Relaxed structures: Pm-3m NiAl(110) on I4/m Hf5Te4(110)

10 cells of NiAl(110) on 4 of Hf5Te4(110), with [1-10] along [1-1-1]; the film is strained by +2.6% and −3.9% in the plane and −0.6% along its normal. The learned potential PET-MAD placed the film on the substrate, for up to three pairs of terminations. DFT then relaxed up to 6 Å on each side of the interface, with the rest of the substrate held and the rest of the film rigid, and the same atoms of each slab alone.

The strained slab of Pm-3m NiAl(110) alone (60 Al and 60 Ni atoms), relaxed in r2SCAN+rVV10:
120
Lattice="-1.8867 7.5406 0 -15.0938 0 0 0 0 24" pbc="T T F"
Al -2.69 0.249 6.851
Al -14.954 1.002 6.851
Al -12.124 1.757 6.851
Al -9.294 2.511 6.851
Al -6.463 3.265 6.851
Al -3.633 4.019 6.851
Al -15.897 4.773 6.851
Al -13.067 5.527 6.851
Al -10.237 6.281 6.851
Al -7.407 7.035 6.851
Ni -10.237 0.249 7.073
Ni -7.407 1.002 7.073
Ni -4.577 1.757 7.073
Ni -1.747 2.511 7.073
Ni -14.01 3.265 7.073
Ni -11.18 4.019 7.073
Ni -8.35 4.773 7.073
Ni -5.52 5.527 7.073
Ni -2.69 6.281 7.073
Ni -14.954 7.035 7.073
Al -8.822 0.625 8.957
Ni -1.275 0.625 8.997
Ni -13.539 1.379 8.997
Al -5.992 1.379 8.957
Ni -10.709 2.134 8.997
Al -3.162 2.134 8.957
Al -15.425 2.888 8.957
Ni -7.878 2.888 8.997
Al -12.595 3.642 8.957
Ni -5.048 3.642 8.997
Al -9.765 4.396 8.957
Ni -2.218 4.396 8.997
Ni -14.482 5.15 8.997
Al -6.935 5.15 8.957
Ni -11.652 5.904 8.997
Al -4.105 5.904 8.957
Al -16.369 6.658 8.957
Ni -8.822 6.658 8.997
Al -13.539 7.412 8.957
Ni -5.992 7.412 8.997
Ni -10.237 0.248 10.962
Al -2.69 0.248 10.985
Al -14.954 1.002 10.985
Ni -7.407 1.002 10.962
Al -12.124 1.756 10.985
Ni -4.577 1.756 10.962
Al -9.293 2.51 10.985
Ni -1.747 2.51 10.962
Ni -14.01 3.264 10.962
Al -6.463 3.265 10.985
Ni -11.18 4.019 10.962
Al -3.633 4.019 10.985
Al -15.897 4.773 10.985
Ni -8.35 4.773 10.962
Al -13.067 5.527 10.985
Ni -5.52 5.527 10.962
Al -10.237 6.281 10.985
Ni -2.69 6.281 10.962
Ni -14.954 7.035 10.962
Al -7.407 7.035 10.985
Al -8.822 0.625 12.997
Ni -1.274 0.625 13.001
Ni -13.538 1.379 13.001
Al -5.992 1.379 12.997
Ni -10.708 2.134 13.001
Al -3.162 2.133 12.997
Al -15.426 2.887 12.997
Ni -7.878 2.888 13.001
Al -12.595 3.641 12.997
Ni -5.048 3.642 13.001
Al -9.765 4.395 12.997
Ni -2.218 4.396 13.001
Ni -14.482 5.15 13.001
Al -6.935 5.149 12.997
Ni -11.652 5.904 13.001
Al -4.105 5.903 12.997
Al -16.369 6.658 12.997
Ni -8.821 6.658 13.001
Al -13.539 7.412 12.997
Ni -5.991 7.412 13.001
Ni -10.238 0.249 14.958
Al -2.691 0.249 15.014
Al -14.954 1.003 15.014
Ni -7.407 1.003 14.958
Al -12.124 1.757 15.014
Ni -4.577 1.757 14.958
Al -9.294 2.511 15.014
Ni -1.747 2.511 14.958
Ni -14.011 3.265 14.958
Al -6.464 3.265 15.014
Ni -11.181 4.019 14.958
Al -3.634 4.019 15.014
Al -15.898 4.773 15.014
Ni -8.351 4.773 14.958
Al -13.068 5.527 15.014
Ni -5.521 5.527 14.958
Al -10.238 6.281 15.014
Ni -2.691 6.281 14.958
Ni -14.954 7.035 14.958
Al -7.408 7.035 15.014
Ni -1.275 0.628 16.915
Ni -13.539 1.382 16.915
Ni -10.709 2.136 16.915
Ni -7.878 2.89 16.915
Ni -5.048 3.644 16.915
Ni -2.218 4.398 16.915
Ni -14.482 5.152 16.915
Ni -11.652 5.906 16.915
Ni -8.822 6.66 16.915
Ni -5.992 7.414 16.915
Al -8.822 0.628 17.088
Al -5.992 1.382 17.088
Al -3.162 2.136 17.088
Al -15.425 2.89 17.088
Al -12.595 3.644 17.088
Al -9.765 4.399 17.088
Al -6.935 5.153 17.088
Al -4.105 5.907 17.088
Al -16.369 6.661 17.088
Al -13.539 7.415 17.088
